Relaxed structures from a DFT study of an interstitial N2 molecule in amorphous InGaZnO4 of low density (5.24 g/cm³)

They can include metastable forms and reference structures, such as a clean host or a free molecule. Learned potentials proposed many of the starting structures, and made any amorphous part.

A periodic cell (Ga24In24N2O96Zn24), relaxed in r2SCAN:
170
Lattice="13.1051 0 0 0 13.1051 0 0 0 13.1051" pbc="T T T"
O 5.714 12.647 0.045
Zn 5.022 1.836 0.127
Zn 10.711 4.542 0.143
Ga 9.677 7.662 0.142
O 0.263 10.491 0.223
O 5.167 4.051 0.306
O 1.336 5.445 0.293
O 11.407 8.201 0.328
O 9.348 5.903 0.541
O 5.649 9.467 0.544
Zn 7.551 10.138 0.535
In 2.534 7.137 0.6
Ga 4.676 11.083 0.551
Zn 12.437 12.1 0.701
O 3.234 1.32 0.756
O 2.867 11.341 0.833
O 10.799 13.104 0.957
O 6.617 6.627 1.129
O 8.709 8.765 1.246
O 8.122 11.866 1.274
O 6.373 1.986 1.568
Ga 0.561 4.414 1.641
O 10.255 3.273 1.65
O 12.046 5.45 1.748
In 1.555 0.797 1.821
Zn 5.506 8.012 1.833
O 0.439 2.592 1.915
Ga 8.104 5.962 1.9
O 1.272 8.282 1.917
Ga 5.631 3.685 2.023
In 12.507 7.505 1.998
Zn 1.429 10.342 1.973
In 6.511 13.008 2.165
O 3.786 7.036 2.274
Ga 9.561 12.649 2.265
Zn 11.746 2.097 2.373
In 8.451 2.628 2.468
O 7.29 4.376 2.522
O 5.108 11.458 2.451
O 0.322 12.136 2.497
Zn 9.889 9.321 2.599
O 8.287 0.703 3.083
O 1.316 5.084 3.244
In 10.757 4.758 3.331
O 4.432 3.799 3.374
O 9.147 6.226 3.393
O 11.355 8.43 3.417
O 10.158 11.203 3.359
O 10.944 0.808 3.541
Zn 3.261 5.398 3.469
O 2.503 0.644 3.637
O 2.587 10.253 3.559
O 5.617 8.581 3.772
In 3.379 8.397 3.893
In 3.67 12.076 3.904
Zn 5.913 10.426 4.025
O 5.389 0.575 4.055
In 12.163 12.323 4.133
O 12.085 3.317 4.196
O 7.366 11.596 4.228
O 9.225 3.461 4.274
O 8.735 8.906 4.426
Ga 0.441 4.333 4.726
Zn 8.122 4.964 4.719
Ga 8.913 10.746 4.702
In 4.653 2.355 4.919
O 11.747 5.925 4.857
Zn 7.053 7.942 4.944
Zn 10.521 2.05 5.049
O 3.415 6.654 4.976
In 10.318 7.519 5.04
N 1.048 8.373 5.056
Ga 1.748 1.326 5.178
O 1.905 3.162 5.204
In 7.153 0.335 5.291
O 6.71 6.048 5.403
O 4.502 10.891 5.433
O 0.257 0.413 5.549
N 0.161 8.642 5.632
O 9.065 0.844 5.986
O 6.641 2.355 5.97
Zn 4.821 5.908 5.984
O 11.571 11.695 5.968
O 3.318 1.036 6.142
O 9.373 5.913 6.195
O 4.287 3.968 6.319
O 8.893 11.018 6.489
O 0.416 4.702 6.587
In 11.256 4.893 6.655
O 10.506 3.002 6.808
Ga 2.421 3.992 6.867
Zn 10.013 12.537 6.905
O 7.376 8.351 6.955
O 10.47 8.601 6.973
O 6.248 12.585 7.027
Ga 4.812 11.425 7.128
In 8.557 2.523 7.244
Ga 12.838 12.6 7.151
In 7.695 6.234 7.406
Ga 8.837 9.426 7.4
Zn 5.7 3.343 7.482
O 2.632 5.567 7.8
O 5.431 6.52 7.846
Ga 2.818 0.887 7.925
O 0.254 10.93 7.85
In 12.191 9.29 7.98
O 7.4 4.189 8.067
O 11.303 0.057 8.215
Zn 0.625 5.934 8.172
Zn 5.644 8.377 8.192
O 1.096 0.268 8.29
O 2.347 2.716 8.283
O 0.533 7.844 8.31
O 3.766 12.434 8.336
O 5.192 10.169 8.418
Ga 6.232 0.396 8.59
O 5.044 1.831 8.608
O 11.521 5.675 8.565
O 7.913 1.103 8.693
Ga 3.99 5.922 8.956
O 8.431 10.101 9.045
O 12.406 2.865 9.146
O 8.623 6.627 9.286
Ga 11.322 1.419 9.393
Zn 1.158 11.706 9.38
Ga 1.059 3.163 9.53
O 9.814 2.6 9.667
O 4.903 4.499 9.73
Zn 11.038 4.139 9.752
O 3.529 7.518 9.771
Zn 6.648 10.433 9.778
O 1.038 4.966 9.944
O 11.147 9.046 9.853
Zn 7.023 4.636 9.956
In 10.721 7.001 9.983
In 1.532 8.063 10.127
O 6.117 12.434 10.137
Ga 5.083 2.743 10.241
Zn 4.174 11.836 10.155
O 6.287 8.453 10.258
Ga 8.316 1.798 10.369
O 0.812 10.061 10.503
Ga 7.659 7.334 10.691
O 6.896 2.867 10.794
In 9.479 10.13 10.768
O 2.353 12.338 10.834
O 1.218 2.288 11.127
O 11.521 0.946 11.183
O 12.936 7.383 11.191
O 10.962 5.347 11.3
O 4.376 1.634 11.422
O 6.967 5.826 11.458
O 9.166 8.073 11.508
In 4.537 8.485 11.48
O 8.483 0.462 11.629
O 4.279 10.561 11.612
In 0.039 5.353 11.715
O 7.628 10.72 11.689
In 12.303 9.388 11.865
O 10.862 11.029 11.922
Ga 7.012 12.461 11.853
In 2.496 0.925 11.984
Ga 12.781 1.9 12.133
O 2.412 8.531 12.132
In 2.065 10.652 12.148
Zn 10.27 12.909 12.199
O 4.345 6.762 12.581
O 12.377 3.589 12.718
Ga 5.759 5.676 12.854
O 0.519 0.505 13.066

A periodic cell (Ga24In24N2O96Zn24), relaxed in HSE06:
170
Lattice="13.1051 0 0 0 13.1051 0 0 0 13.1051" pbc="T T T"
O 5.723 12.637 0.027
Zn 4.987 1.895 0.131
Zn 10.717 4.542 0.139
Ga 9.659 7.658 0.13
O 0.269 10.502 0.202
O 5.141 4.061 0.344
O 1.361 5.435 0.313
O 11.376 8.213 0.319
O 9.345 5.9 0.529
O 5.636 9.47 0.541
Zn 7.536 10.12 0.517
Ga 4.681 11.092 0.532
In 2.515 7.16 0.596
O 3.22 1.305 0.746
Zn 12.46 12.11 0.711
O 2.876 11.324 0.821
O 10.777 13.032 0.932
O 6.602 6.599 1.158
O 8.698 8.752 1.238
O 8.077 11.842 1.267
O 6.357 1.989 1.561
O 10.267 3.298 1.661
Ga 0.597 4.458 1.691
In 1.549 0.836 1.822
O 12.069 5.467 1.763
Zn 5.497 8.009 1.826
O 0.454 2.634 1.899
Ga 8.108 5.941 1.886
O 1.232 8.287 1.877
Ga 5.646 3.68 2.046
In 12.478 7.53 1.974
Zn 1.444 10.336 1.96
In 6.501 13.033 2.137
Ga 9.528 12.604 2.215
O 3.757 7.079 2.279
Zn 11.771 2.159 2.411
O 5.105 11.492 2.442
In 8.485 2.627 2.472
O 7.314 4.351 2.505
O 0.335 12.161 2.499
Zn 9.863 9.306 2.609
O 8.302 0.7 3.018
In 10.764 4.788 3.335
O 1.335 5.094 3.295
O 10.142 11.202 3.34
O 4.455 3.816 3.399
O 9.146 6.226 3.374
O 11.336 8.41 3.411
O 10.969 0.845 3.536
Zn 3.278 5.432 3.479
O 2.506 0.649 3.628
O 2.605 10.248 3.554
O 5.632 8.611 3.767
In 3.423 8.423 3.911
In 3.659 12.079 3.878
O 5.4 0.595 4.05
Zn 5.911 10.465 4.007
In 12.165 12.363 4.111
O 12.091 3.355 4.193
O 7.381 11.607 4.242
O 9.235 3.477 4.264
O 8.747 8.911 4.445
Zn 8.138 4.99 4.707
Ga 8.926 10.757 4.704
Ga 0.443 4.345 4.76
In 4.671 2.358 4.924
O 11.72 5.933 4.88
Zn 7.055 7.947 4.94
Zn 10.508 2.06 5.045
O 3.444 6.692 4.982
In 10.324 7.53 5.055
N 1.065 8.393 5.073
Ga 1.756 1.321 5.173
O 1.879 3.156 5.24
In 7.135 0.329 5.289
O 6.704 6.051 5.394
O 4.5 10.935 5.419
O 0.285 0.386 5.543
N 0.178 8.639 5.648
O 11.552 11.732 5.921
O 9.039 0.849 5.965
O 6.636 2.35 5.969
Zn 4.818 5.898 5.993
O 3.32 1.05 6.138
O 9.358 5.933 6.195
O 4.288 3.957 6.32
O 8.908 11.007 6.491
O 0.385 4.709 6.605
In 11.232 4.893 6.659
O 10.469 3.017 6.802
Ga 2.437 3.958 6.888
Zn 10.001 12.552 6.889
O 7.383 8.34 6.956
O 10.479 8.59 6.992
O 6.261 12.591 7.032
Ga 4.819 11.441 7.12
Ga 12.812 12.575 7.133
In 8.531 2.522 7.216
In 7.67 6.224 7.386
Ga 8.841 9.418 7.389
Zn 5.698 3.339 7.493
O 2.639 5.529 7.816
O 5.423 6.523 7.845
Ga 2.787 0.853 7.905
O 0.164 10.907 7.872
O 7.404 4.188 8.048
In 12.193 9.225 8.036
O 11.293 0.072 8.192
Zn 0.634 5.92 8.183
Zn 5.648 8.38 8.19
O 1.086 0.217 8.264
O 2.339 2.679 8.29
O 3.77 12.438 8.326
O 0.554 7.823 8.354
O 5.208 10.177 8.392
Ga 6.265 0.401 8.59
O 5.086 1.83 8.622
O 11.468 5.665 8.561
O 7.94 1.122 8.692
Ga 3.997 5.916 8.961
O 8.447 10.062 9.046
O 12.415 2.842 9.141
O 8.534 6.581 9.301
Ga 11.323 1.406 9.394
Zn 1.12 11.686 9.383
Ga 1.059 3.149 9.538
O 9.845 2.594 9.73
O 4.914 4.488 9.713
Zn 11.083 4.125 9.782
O 3.537 7.495 9.796
Zn 6.66 10.438 9.763
In 10.588 6.947 9.942
O 11.149 8.937 9.889
Zn 7.034 4.635 9.954
O 1.012 4.944 9.951
Zn 4.177 11.854 10.15
O 6.134 12.435 10.126
Ga 5.104 2.739 10.242
In 1.565 8.062 10.156
O 6.261 8.464 10.261
Ga 8.333 1.798 10.377
O 0.826 10.046 10.504
Ga 7.597 7.327 10.71
O 6.914 2.868 10.796
In 9.481 10.083 10.764
O 2.348 12.34 10.834
O 1.223 2.271 11.125
O 11.555 0.903 11.167
O 10.986 5.393 11.29
O 13.09 7.399 11.331
O 4.356 1.668 11.427
O 6.925 5.821 11.474
O 9.114 8.05 11.503
In 4.54 8.502 11.5
O 8.49 0.449 11.619
O 4.294 10.576 11.599
In 0.057 5.363 11.733
O 7.646 10.714 11.674
Ga 7.023 12.449 11.846
In 12.323 9.363 11.872
O 10.88 10.995 11.85
In 2.495 0.919 11.981
Ga 12.781 1.895 12.117
In 2.071 10.662 12.142
O 2.467 8.571 12.151
Zn 10.288 12.872 12.164
O 12.343 3.586 12.644
O 4.343 6.788 12.61
Ga 5.731 5.675 12.876
O 0.517 0.53 13.083
